Relaxed crystal structures

Sr2Ca3Ge3 (Fmmm), relaxed in r2SCAN:
{"group": "Fmmm", "cell": {"a": 11.113, "b": 11.092, "c": 15.392}, "sites": [["Ca", "8e", 0.25, 0.25, 0], ["Sr", "16n", 0.179, 0, 0.1414], ["Ca", "16m", 0, 0.3199, 0.1356], ["Ge", "8f", 0.25, 0.25, 0.25], ["Ge", "8g", 0.3849, 0, 0], ["Ge", "8h", 0, 0.1187, 0]]}

Ra2Ba3Ge3 (I4cm), relaxed in r2SCAN:
{"group": "I4cm", "cell": {"a": 8.661, "c": 16.884}, "sites": [["Ba", "4a", 0, 0, 0], ["Ba", "8c", 0.1808, 0.6808, 0.1277], ["Ra", "8c", 0.1843, 0.6843, 0.8452], ["Ge", "4a", 0, 0, 0.2276], ["Ge", "8c", 0.3932, 0.8932, -0.0096]]}

Ra3Ba2Ge3 (I4cm), relaxed in r2SCAN:
{"group": "I4cm", "cell": {"a": 8.703, "c": 16.972}, "sites": [["Ra", "4a", 0, 0, 0], ["Ba", "8c", 0.1789, 0.6789, 0.1317], ["Ra", "8c", 0.1828, 0.6828, 0.8454], ["Ge", "4a", 0, 0, 0.2306], ["Ge", "8c", 0.3954, 0.8954, -0.0075]]}

Ra3Ba2Ge3 (I-42m), relaxed in r2SCAN:
{"group": "I-42m", "cell": {"a": 8.721, "c": 16.933}, "sites": [["Ra", "4d", 0, 0.5, 0.25], ["Ba", "8i", 0.1807, 0.1807, 0.8902], ["Ra", "8i", 0.1828, 0.1828, 0.606], ["Ge", "4c", 0, 0.5, 0], ["Ge", "8i", 0.3949, 0.3949, 0.7478]]}

Lu3Y2Ge3 (Cmcm), relaxed in r2SCAN:
{"group": "Cmcm", "cell": {"a": 14.447, "b": 8.372, "c": 6.264}, "sites": [["Lu", "8e", 0.3335, 0, 0], ["Lu", "4c", 0, 0.2458, 0.25], ["Y", "8g", 0.1208, 0.8782, 0.25], ["Ge", "4c", 0, 0.602, 0.25], ["Ge", "8g", 0.3041, 0.6981, 0.25]]}

Lu3Y2Ge3 (Amm2), relaxed in r2SCAN:
{"group": "Amm2", "cell": {"a": 6.262, "b": 14.489, "c": 8.349}, "sites": [["Lu", "8f", 0.2506, 0.3332, 0], ["Y", "2a", 0, 0, 0.2426], ["Y", "4d", 0, 0.1224, 0.879], ["Y", "2b", 0.5, 0, 0.7582], ["Lu", "4e", 0.5, 0.1216, 0.1223], ["Ge", "2a", 0, 0, 0.6054], ["Ge", "4d", 0, 0.3023, 0.6983], ["Ge", "2b", 0.5, 0, 0.3913], ["Ge", "4e", 0.5, 0.3018, 0.3046]]}
